Relaxed crystal structures

Y5Si3N9 (Cmce), relaxed in HSE06:
{"group": "Cmce", "cell": {"a": 10.261, "b": 10.885, "c": 15.276}, "sites": [["Y", "8d", 0.2057, 0, 0], ["Y", "8f", 0, 0.0036, 0.1694], ["Y", "8f", 0, 0.0108, 0.6092], ["Y", "16g", 0.2061, 0.2364, 0.3693], ["Si", "8e", 0.25, 0.4626, 0.25], ["Si", "8f", 0, 0.2381, 0.724], ["Si", "8f", 0, 0.2432, 0.5154], ["N", "8f", 0, 0.1342, 0.9437], ["N", "8f", 0, 0.1474, 0.2998], ["N", "8f", 0, 0.2054, 0.1207], ["N", "16g", 0.1264, 0.1407, 0.7379], ["N", "16g", 0.1345, 0.1447, 0.5024], ["N", "16g", 0.2305, 0.0363, 0.1518]]}
